Relaxed structures from a DFT study of tBuOH adsorbed on Si0.5Ge0.5(100)-(2×1), with one H on each dimer atom

They can include metastable forms and reference structures, such as a clean host or a free molecule. Learned potentials proposed many of the starting structures, and made any amorphous part.

A slab (C4Ge28H34OSi28), relaxed in r2SCAN+rVV10 with the first 32 atoms held:
95
Lattice="11.0667 0 0 0 11.0667 0 0 0 32" pbc="T T F"
H 3.598 0.842 5.015
H 9.121 0.841 5.006
H 4.704 1.916 5.021
H 10.257 1.954 5.036
H 0.807 3.582 5.037
H 6.372 3.599 5.017
H 1.93 4.685 5.029
H 7.483 4.721 5.046
H 9.133 6.326 5.044
H 3.584 6.371 5
H 4.724 7.489 5.036
H 10.237 7.505 5.044
H 0.831 9.102 5.049
H 6.342 9.119 5.042
H 1.928 10.234 5.017
H 7.467 10.225 5.018
Ge 2.767 0 5.959
Ge 8.3 0 5.959
Si 0 2.767 5.959
Ge 5.533 2.767 5.959
Ge 2.767 5.533 5.959
Si 8.3 5.533 5.959
Si 0 8.3 5.959
Si 5.533 8.3 5.959
Si 1.383 1.383 7.343
Ge 6.917 1.383 7.343
Si 4.15 4.15 7.343
Ge 9.683 4.15 7.343
Si 1.383 6.917 7.343
Si 6.917 6.917 7.343
Ge 4.15 9.683 7.343
Ge 9.683 9.683 7.343
Si 2.725 2.807 8.674
Si 0.052 5.512 8.703
Ge 5.533 5.533 8.721
Ge 2.754 8.276 8.742
Si 8.258 8.303 8.688
Si 5.549 11.048 8.715
Ge 11.063 0.046 8.76
Ge 8.331 2.741 8.787
Ge 4.121 1.389 9.986
Ge 9.665 6.899 9.984
Si 1.371 4.13 10.136
Si 6.93 4.162 10.062
Si 1.396 9.701 10.054
Si 9.714 1.399 10.228
Ge 4.161 6.916 10.223
Ge 6.904 9.665 10.167
Si 2.769 11.059 11.35
Ge 5.525 2.785 11.374
Si 8.28 5.543 11.354
Ge 11.049 8.326 11.36
Si 0.039 2.766 11.575
Ge 2.734 5.488 11.625
Si 5.538 8.301 11.64
Ge 8.335 11.06 11.631
Si 1.462 1.293 12.814
Ge 9.635 4.237 12.845
Si 6.99 6.833 12.842
Si 4.087 9.78 12.83
Ge 6.825 1.438 12.928
Ge 1.279 6.982 12.924
Si 9.772 9.608 12.906
Ge 4.223 4.081 12.976
Si 4.991 0.459 14.11
Si 6.078 5.072 14.12
Si 10.518 6.049 14.133
Ge 8.795 7.782 14.117
Ge 2.25 8.897 14.095
Si 0.496 10.605 14.057
Ge 3.252 2.177 14.154
Ge 7.785 3.319 14.151
H 5.345 0.035 15.498
H 5.783 5.481 15.519
H 10.85 5.653 15.531
H 8.37 8.153 15.547
H 0.165 11.006 15.458
H 2.807 2.49 15.585
H 8.198 2.976 15.593
H 2.637 8.577 15.554
H 2.647 6.471 15.675
O 2.929 5.613 16.016
C 3.037 5.737 17.45
H 5.037 6.557 17.365
H 3.759 7.781 17.416
H 4.435 4.098 17.458
H 1.331 7.058 17.635
H 2.747 3.614 17.684
H 0.937 5.336 17.76
C 4.068 6.806 17.8
C 3.491 4.371 17.934
C 1.673 6.096 18.028
H 4.184 6.893 18.882
H 3.634 4.377 19.015
H 1.717 6.173 19.116

A slab (C4Ge28H34OSi28), relaxed in r2SCAN+rVV10 with the first 32 atoms held:
95
Lattice="11.0667 0 0 0 11.0667 0 0 0 32" pbc="T T F"
H 3.598 0.842 5.015
H 9.121 0.841 5.006
H 4.704 1.916 5.021
H 10.257 1.954 5.036
H 0.807 3.582 5.037
H 6.372 3.599 5.017
H 1.93 4.685 5.029
H 7.483 4.721 5.046
H 9.133 6.326 5.044
H 3.584 6.371 5
H 4.724 7.489 5.036
H 10.237 7.505 5.044
H 0.831 9.102 5.049
H 6.342 9.119 5.042
H 1.928 10.234 5.017
H 7.467 10.225 5.018
Ge 2.767 0 5.959
Ge 8.3 0 5.959
Si 0 2.767 5.959
Ge 5.533 2.767 5.959
Ge 2.767 5.533 5.959
Si 8.3 5.533 5.959
Si 0 8.3 5.959
Si 5.533 8.3 5.959
Si 1.383 1.383 7.343
Ge 6.917 1.383 7.343
Si 4.15 4.15 7.343
Ge 9.683 4.15 7.343
Si 1.383 6.917 7.343
Si 6.917 6.917 7.343
Ge 4.15 9.683 7.343
Ge 9.683 9.683 7.343
Si 2.724 2.809 8.675
Si 0.05 5.513 8.704
Ge 5.531 5.534 8.721
Ge 2.753 8.278 8.741
Si 8.26 8.302 8.689
Si 5.55 11.046 8.714
Ge 11.065 0.044 8.761
Ge 8.333 2.74 8.786
Ge 4.117 1.385 9.983
Ge 9.668 6.902 9.989
Si 1.368 4.131 10.137
Si 6.933 4.165 10.057
Si 1.393 9.697 10.057
Si 9.717 1.399 10.227
Ge 4.157 6.917 10.222
Ge 6.907 9.666 10.169
Ge 5.539 2.772 11.362
Si 8.278 5.545 11.354
Ge 11.063 8.314 11.374
Si 2.768 11.056 11.35
Si 0.035 2.769 11.579
Ge 2.723 5.496 11.626
Si 5.534 8.304 11.636
Ge 8.346 11.057 11.631
Si 1.453 1.284 12.815
Ge 9.631 4.244 12.849
Si 6.985 6.84 12.838
Si 4.077 9.771 12.829
Ge 6.838 1.437 12.927
Ge 4.233 4.08 12.943
Si 9.784 9.608 12.909
Ge 1.289 6.982 12.96
Si 5.007 0.444 14.096
Ge 3.272 2.159 14.118
Si 6.07 5.077 14.113
Si 10.51 6.054 14.142
Ge 8.79 7.788 14.112
Ge 2.271 8.879 14.132
Si 0.512 10.59 14.072
Ge 7.779 3.325 14.156
H 5.344 0.042 15.493
H 5.728 5.487 15.505
H 10.791 5.653 15.546
H 8.36 8.159 15.541
H 0.166 11.012 15.462
H 2.859 2.482 15.568
H 8.188 2.983 15.599
H 2.69 8.572 15.573
H 2.885 4.641 15.678
O 2.545 5.483 16.007
H 0.49 4.426 17.345
H 1.839 3.285 17.442
C 2.433 5.37 17.442
H 0.935 6.92 17.423
H 4.213 4.159 17.656
H 2.588 7.511 17.651
C 1.465 4.247 17.8
H 4.501 5.903 17.758
C 1.892 6.712 17.906
C 3.812 5.104 18.034
H 1.336 4.175 18.882
H 1.743 6.709 18.987
H 3.767 5.039 19.123

A slab (C4Ge28H34OSi28), relaxed in r2SCAN+rVV10 with the first 32 atoms held:
95
Lattice="11.0667 0 0 0 11.0667 0 0 0 32" pbc="T T F"
H 3.598 0.842 5.015
H 9.121 0.841 5.006
H 4.704 1.916 5.021
H 10.257 1.954 5.036
H 0.807 3.582 5.037
H 6.372 3.599 5.017
H 1.93 4.685 5.029
H 7.483 4.721 5.046
H 9.133 6.326 5.044
H 3.584 6.371 5
H 4.724 7.489 5.036
H 10.237 7.505 5.044
H 0.831 9.102 5.049
H 6.342 9.119 5.042
H 1.928 10.234 5.017
H 7.467 10.225 5.018
Ge 2.767 0 5.959
Ge 8.3 0 5.959
Si 0 2.767 5.959
Ge 5.533 2.767 5.959
Ge 2.767 5.533 5.959
Si 8.3 5.533 5.959
Si 0 8.3 5.959
Si 5.533 8.3 5.959
Si 1.383 1.383 7.343
Ge 6.917 1.383 7.343
Si 4.15 4.15 7.343
Ge 9.683 4.15 7.343
Si 1.383 6.917 7.343
Si 6.917 6.917 7.343
Ge 4.15 9.683 7.343
Ge 9.683 9.683 7.343
Si 2.725 2.807 8.675
Si 0.052 5.512 8.703
Ge 5.533 5.533 8.72
Ge 2.754 8.276 8.742
Si 8.258 8.303 8.688
Si 5.549 11.048 8.715
Ge 11.064 0.046 8.759
Ge 8.331 2.741 8.787
Ge 4.12 1.387 9.988
Ge 9.666 6.899 9.985
Si 1.37 4.129 10.137
Si 6.929 4.161 10.06
Si 1.397 9.702 10.053
Si 9.716 1.4 10.227
Ge 4.161 6.915 10.222
Ge 6.905 9.667 10.169
Ge 5.526 2.785 11.374
Si 8.278 5.543 11.352
Ge 11.051 8.328 11.36
Si 2.769 11.056 11.352
Si 0.041 2.763 11.579
Ge 2.733 5.487 11.625
Si 5.535 8.303 11.636
Ge 8.339 11.064 11.632
Si 1.464 1.287 12.82
Ge 9.627 4.231 12.845
Si 6.984 6.834 12.837
Si 4.082 9.772 12.831
Ge 6.828 1.441 12.928
Ge 1.29 6.992 12.924
Si 9.781 9.616 12.907
Ge 4.221 4.079 12.976
Si 4.998 0.45 14.103
Si 6.066 5.083 14.123
Si 10.504 6.065 14.105
Ge 8.785 7.796 14.107
Ge 2.266 8.882 14.123
Si 0.511 10.595 14.068
Ge 3.263 2.167 14.151
Ge 7.774 3.327 14.159
H 5.352 0.031 15.492
H 5.754 5.51 15.514
H 10.826 5.678 15.515
H 8.372 8.152 15.544
H 0.165 11.007 15.462
H 2.839 2.466 15.591
H 8.194 2.983 15.6
H 2.666 8.545 15.566
H 1.837 5.637 15.685
O 2.697 5.357 16.022
H 1.763 3.263 17.399
H 0.539 4.542 17.444
H 4.222 3.863 17.468
C 2.584 5.263 17.458
H 1.267 6.973 17.637
H 4.71 5.553 17.672
H 2.99 7.365 17.748
C 1.517 4.237 17.825
C 3.954 4.812 17.936
C 2.231 6.633 18.027
H 1.436 4.132 18.909
H 3.956 4.681 19.019
H 2.16 6.599 19.116

A slab (C4Ge28H34OSi28), relaxed in r2SCAN+rVV10 with the first 32 atoms held:
95
Lattice="11.0667 0 0 0 11.0667 0 0 0 32" pbc="T T F"
H 3.598 0.842 5.015
H 9.121 0.841 5.006
H 4.704 1.916 5.021
H 10.257 1.954 5.036
H 0.807 3.582 5.037
H 6.372 3.599 5.017
H 1.93 4.685 5.029
H 7.483 4.721 5.046
H 9.133 6.326 5.044
H 3.584 6.371 5
H 4.724 7.489 5.036
H 10.237 7.505 5.044
H 0.831 9.102 5.049
H 6.342 9.119 5.042
H 1.928 10.234 5.017
H 7.467 10.225 5.018
Ge 2.767 0 5.959
Ge 8.3 0 5.959
Si 0 2.767 5.959
Ge 5.533 2.767 5.959
Ge 2.767 5.533 5.959
Si 8.3 5.533 5.959
Si 0 8.3 5.959
Si 5.533 8.3 5.959
Si 1.383 1.383 7.343
Ge 6.917 1.383 7.343
Si 4.15 4.15 7.343
Ge 9.683 4.15 7.343
Si 1.383 6.917 7.343
Si 6.917 6.917 7.343
Ge 4.15 9.683 7.343
Ge 9.683 9.683 7.343
Si 2.724 2.806 8.673
Si 0.049 5.514 8.703
Ge 5.533 5.534 8.72
Ge 2.751 8.279 8.742
Si 8.259 8.304 8.688
Si 5.552 11.046 8.714
Ge 11.064 0.045 8.761
Ge 8.333 2.738 8.787
Ge 4.118 1.383 9.982
Ge 9.667 6.905 9.987
Si 1.365 4.126 10.132
Si 6.934 4.162 10.057
Si 1.392 9.7 10.059
Si 9.713 1.395 10.232
Ge 4.162 6.921 10.22
Ge 6.911 9.669 10.17
Ge 5.532 2.776 11.361
Si 8.28 5.545 11.35
Ge 11.042 8.335 11.373
Si 2.77 11.056 11.352
Si 0.037 2.759 11.579
Ge 2.723 5.494 11.608
Si 5.541 8.309 11.635
Ge 8.345 11.056 11.648
Si 1.459 1.281 12.82
Ge 9.638 4.243 12.843
Si 6.994 6.844 12.835
Si 4.085 9.775 12.831
Ge 6.821 1.434 12.93
Ge 4.216 4.077 12.939
Ge 1.283 6.986 12.921
Si 9.778 9.612 12.943
Si 4.988 0.456 14.111
Ge 3.254 2.178 14.141
Ge 7.761 3.347 14.129
Si 6.049 5.092 14.096
Si 10.522 6.052 14.133
Ge 8.793 7.779 14.13
Ge 2.274 8.87 14.114
Si 0.524 10.585 14.08
H 5.334 0.043 15.501
H 5.72 5.492 15.496
H 10.865 5.643 15.527
H 0.233 10.995 15.48
H 2.826 2.522 15.577
H 8.153 3.028 15.587
H 8.348 8.117 15.555
H 2.679 8.527 15.558
H 8.193 0.93 15.669
O 8.481 0.073 16.009
C 8.594 0.201 17.443
H 10.598 1.009 17.353
H 9.327 2.241 17.399
H 9.985 9.622 17.451
H 6.896 1.531 17.631
H 8.295 9.146 17.687
C 9.631 1.265 17.788
H 6.493 10.878 17.757
C 9.044 9.901 17.93
C 7.232 0.567 18.023
H 9.748 1.356 18.869
H 9.192 9.911 19.011
H 7.278 0.644 19.112

A slab (C4Ge28H34OSi28), relaxed in r2SCAN+rVV10 with the first 32 atoms held:
95
Lattice="11.0667 0 0 0 11.0667 0 0 0 32" pbc="T T F"
H 3.598 0.842 5.015
H 9.121 0.841 5.006
H 4.704 1.916 5.021
H 10.257 1.954 5.036
H 0.807 3.582 5.037
H 6.372 3.599 5.017
H 1.93 4.685 5.029
H 7.483 4.721 5.046
H 9.133 6.326 5.044
H 3.584 6.371 5
H 4.724 7.489 5.036
H 10.237 7.505 5.044
H 0.831 9.102 5.049
H 6.342 9.119 5.042
H 1.928 10.234 5.017
H 7.467 10.225 5.018
Ge 2.767 0 5.959
Ge 8.3 0 5.959
Si 0 2.767 5.959
Ge 5.533 2.767 5.959
Ge 2.767 5.533 5.959
Si 8.3 5.533 5.959
Si 0 8.3 5.959
Si 5.533 8.3 5.959
Si 1.383 1.383 7.343
Ge 6.917 1.383 7.343
Si 4.15 4.15 7.343
Ge 9.683 4.15 7.343
Si 1.383 6.917 7.343
Si 6.917 6.917 7.343
Ge 4.15 9.683 7.343
Ge 9.683 9.683 7.343
Si 5.542 0 8.713
Si 2.742 2.8 8.675
Si 0.034 5.519 8.704
Ge 5.529 5.537 8.723
Ge 2.754 8.277 8.74
Si 8.266 8.284 8.688
Ge 11.063 0.046 8.758
Ge 8.334 2.739 8.789
Ge 4.148 1.415 10.032
Ge 9.64 6.872 10.032
Si 1.368 4.128 10.095
Si 6.932 4.165 10.059
Si 1.397 9.702 10.05
Ge 6.905 9.667 10.117
Si 9.716 1.395 10.23
Ge 4.157 6.92 10.225
Ge 5.577 2.822 11.441
Si 8.239 5.501 11.424
Ge 11.052 8.322 11.358
Si 2.772 11.062 11.351
Si 0.061 2.776 11.548
Ge 2.708 5.47 11.59
Si 5.55 8.338 11.6
Ge 8.327 11.025 11.597
Si 1.459 1.292 12.807
Si 6.963 6.884 12.847
Si 4.082 9.777 12.825
Ge 6.861 1.391 12.934
Ge 9.666 4.202 12.86
Ge 1.285 6.979 12.914
Si 9.777 9.607 12.898
Ge 4.201 4.108 12.98
Si 4.997 0.451 14.108
Ge 3.255 2.172 14.144
Si 10.525 6.047 14.132
Ge 8.801 7.787 14.12
Ge 2.256 8.88 14.101
Si 0.504 10.597 14.053
Si 5.374 5.803 14.21
Ge 8.375 2.716 14.287
H 4.321 6.848 14.411
H 9.367 1.752 14.958
H 7.658 3.497 15.387
H 5.334 0.032 15.502
H 10.867 5.666 15.535
H 0.172 10.998 15.452
H 2.803 2.468 15.584
H 8.403 8.172 15.553
H 2.647 8.55 15.554
O 5.983 5.344 15.663
H 3.386 5.818 16.36
H 5.063 7.733 16.53
H 3.885 4.181 16.837
C 5.461 5.65 16.984
C 3.995 5.243 17.063
C 5.637 7.14 17.246
H 6.689 7.415 17.163
H 6.192 3.761 17.723
H 7.357 5.089 17.839
C 6.304 4.824 17.942
H 3.606 5.425 18.066
H 5.289 7.393 18.249
H 5.996 5.003 18.973
